Relaxed crystal structures

AlC (P42/mnm), relaxed in r2SCAN+rVV10:
{"group": "P4_2/mnm", "cell": {"a": 5.183, "c": 3.412}, "sites": [["Al", "4f", 0.2481, 0.2481, 0], ["C", "4g", 0.1172, 0.8828, 0]]}

AlC (R-3m), relaxed in r2SCAN+rVV10:
{"group": "R-3m", "cell": {"a": 3.408, "c": 12.808}, "sites": [["Al", "6c", 0, 0, 0.2346], ["C", "6c", 0, 0, 0.0678]]}

AlC (R-3m), relaxed in r2SCAN+rVV10:
{"group": "R-3m", "cell": {"a": 3.361, "c": 69.351}, "sites": [["C", "6c", 0, 0, 0.0088], ["C", "6c", 0, 0, 0.0295], ["Al", "6c", 0, 0, 0.3674], ["Al", "6c", 0, 0, 0.0605], ["C", "6c", 0, 0, 0.3984], ["Al", "6c", 0, 0, 0.426], ["C", "6c", 0, 0, 0.1069], ["Al", "6c", 0, 0, 0.2121], ["C", "6c", 0, 0, 0.1846], ["Al", "6c", 0, 0, 0.1536]]}

AlC (R-3m), relaxed in r2SCAN+rVV10:
{"group": "R-3m", "cell": {"a": 3.358, "c": 56.29}, "sites": [["C", "3a", 0, 0, 0], ["C", "6c", 0, 0, 0.0234], ["Al", "6c", 0, 0, 0.3699], ["C", "6c", 0, 0, 0.4042], ["Al", "6c", 0, 0, 0.0769], ["Al", "6c", 0, 0, 0.4424], ["C", "6c", 0, 0, 0.1151], ["Al", "6c", 0, 0, 0.1491], ["C", "3b", 0, 0, 0.5]]}

AlC (C2/m), relaxed in r2SCAN+rVV10:
{"group": "C2/m", "cell": {"a": 6.019, "b": 3.381, "c": 8.917, "beta": 95.87}, "sites": [["C", "4i", 0.0862, 0, 0.0608], ["Al", "4i", 0.7474, 0, 0.1446], ["C", "4i", 0.813, 0, 0.3619], ["Al", "4i", 0.1472, 0, 0.3978]]}

AlC (P-3), relaxed in r2SCAN+rVV10:
{"group": "P-3", "cell": {"a": 6.58, "c": 25.406}, "sites": [["Al", "6g", 0.1665, 0.3331, 0.0363], ["Al", "2d", "2/3", "1/3", 0.0355], ["C", "6g", 0.3336, 0.1668, 0.0498], ["C", "2d", "1/3", "2/3", 0.0492], ["Al", "6g", 0.3364, 0.1682, 0.125], ["Al", "2d", "1/3", "2/3", 0.1246], ["C", "6g", 0.1679, 0.3358, 0.1639], ["C", "2d", "2/3", "1/3", 0.1654], ["Al", "6g", 0.4991, -0.0018, 0.2044], ["Al", "2c", 0, 0, 0.2009], ["C", "6g", 0.4989, -0.0021, 0.2812], ["C", "2c", 0, 0, 0.2749], ["Al", "6g", 0.16, 0.3199, 0.2923], ["Al", "2d", "2/3", "1/3", 0.294], ["Al", "6g", 0.485, 0.9705, 0.3668], ["C", "6g", 0.1901, 0.2377, 0.5], ["C", "6g", 0.4761, 0.0954, 0.5], ["C", "2d", "1/3", "2/3", 0.4999]]}

AlC (P3m1), relaxed in r2SCAN+rVV10:
{"group": "P3m1", "cell": {"a": 3.367, "c": 18.88}, "sites": [["C", "1a", 0, 0, 0], ["C", "1a", 0, 0, 0.0722], ["Al", "1b", "1/3", "2/3", 0.1025], ["C", "1b", "1/3", "2/3", 0.2101], ["Al", "1a", 0, 0, 0.2151], ["Al", "1b", "1/3", "2/3", 0.3168], ["C", "1a", 0, 0, 0.3533], ["Al", "1c", "2/3", "1/3", 0.4211], ["C", "1c", "2/3", "1/3", 0.5186], ["Al", "1a", 0, 0, 0.5466], ["C", "1a", 0, 0, 0.6538], ["Al", "1c", "2/3", "1/3", 0.6588], ["Al", "1a", 0, 0, 0.7621], ["C", "1c", "2/3", "1/3", 0.7865], ["Al", "1c", "2/3", "1/3", 0.8863], ["C", "1a", 0, 0, 0.9316]]}

Al8BC6N (P3m1), relaxed in r2SCAN+rVV10:
{"group": "P3m1", "cell": {"a": 3.358, "c": 18.364}, "sites": [["B", "1a", 0, 0, 0], ["C", "1a", 0, 0, 0.0801], ["Al", "1b", "1/3", "2/3", 0.1007], ["C", "1b", "1/3", "2/3", 0.2141], ["Al", "1a", 0, 0, 0.2027], ["Al", "1b", "1/3", "2/3", 0.3208], ["C", "1a", 0, 0, 0.368], ["Al", "1c", "2/3", "1/3", 0.4289], ["C", "1c", "2/3", "1/3", 0.5309], ["Al", "1a", 0, 0, 0.5519], ["N", "1a", 0, 0, 0.6582], ["Al", "1c", "2/3", "1/3", 0.6671], ["Al", "1a", 0, 0, 0.7715], ["C", "1c", "2/3", "1/3", 0.7816], ["Al", "1c", "2/3", "1/3", 0.8894], ["C", "1a", 0, 0, 0.9237]]}

AlC (P63/mmc), relaxed in r2SCAN+rVV10:
{"group": "P6_3/mmc", "cell": {"a": 3.357, "c": 37.536}, "sites": [["C", "2a", 0, 0, 0], ["Al", "4f", "1/3", "2/3", 0.0264], ["C", "4f", "1/3", "2/3", 0.0774], ["Al", "4e", 0, 0, 0.0863], ["Al", "4f", "1/3", "2/3", 0.1346], ["C", "4e", 0, 0, 0.1437], ["Al", "4e", 0, 0, 0.195], ["C", "4f", "1/3", "2/3", 0.2149], ["C", "2c", "1/3", "2/3", 0.25]]}

AlC (R-3m), relaxed in r2SCAN+rVV10:
{"group": "R-3m", "cell": {"a": 3.35, "c": 113.727}, "sites": [["C", "3a", 0, 0, 0], ["C", "6c", 0, 0, 0.0112], ["C", "6c", 0, 0, 0.0228], ["Al", "6c", 0, 0, 0.3041], ["C", "6c", 0, 0, 0.2871], ["Al", "6c", 0, 0, 0.0492], ["Al", "6c", 0, 0, 0.2681], ["C", "6c", 0, 0, 0.0682], ["Al", "6c", 0, 0, 0.085], ["C", "6c", 0, 0, 0.2396], ["Al", "6c", 0, 0, 0.4358], ["C", "6c", 0, 0, 0.4526], ["Al", "6c", 0, 0, 0.2112], ["Al", "6c", 0, 0, 0.4715], ["C", "6c", 0, 0, 0.1922], ["Al", "6c", 0, 0, 0.1754], ["C", "3b", 0, 0, 0.5]]}

AlC (R-3m), relaxed in r2SCAN+rVV10:
{"group": "R-3m", "cell": {"a": 3.358, "c": 112.569}, "sites": [["Al", "6c", 0, 0, 0.3414], ["C", "6c", 0, 0, 0.3223], ["Al", "6c", 0, 0, 0.3051], ["C", "6c", 0, 0, 0.3681], ["C", "6c", 0, 0, 0.3798], ["C", "6c", 0, 0, 0.3915], ["Al", "6c", 0, 0, 0.0648], ["C", "6c", 0, 0, 0.0819], ["Al", "6c", 0, 0, 0.4183], ["Al", "6c", 0, 0, 0.1011], ["C", "6c", 0, 0, 0.4374], ["Al", "6c", 0, 0, 0.4544], ["C", "6c", 0, 0, 0.1298], ["Al", "6c", 0, 0, 0.1947], ["C", "6c", 0, 0, 0.1777], ["Al", "6c", 0, 0, 0.1586]]}
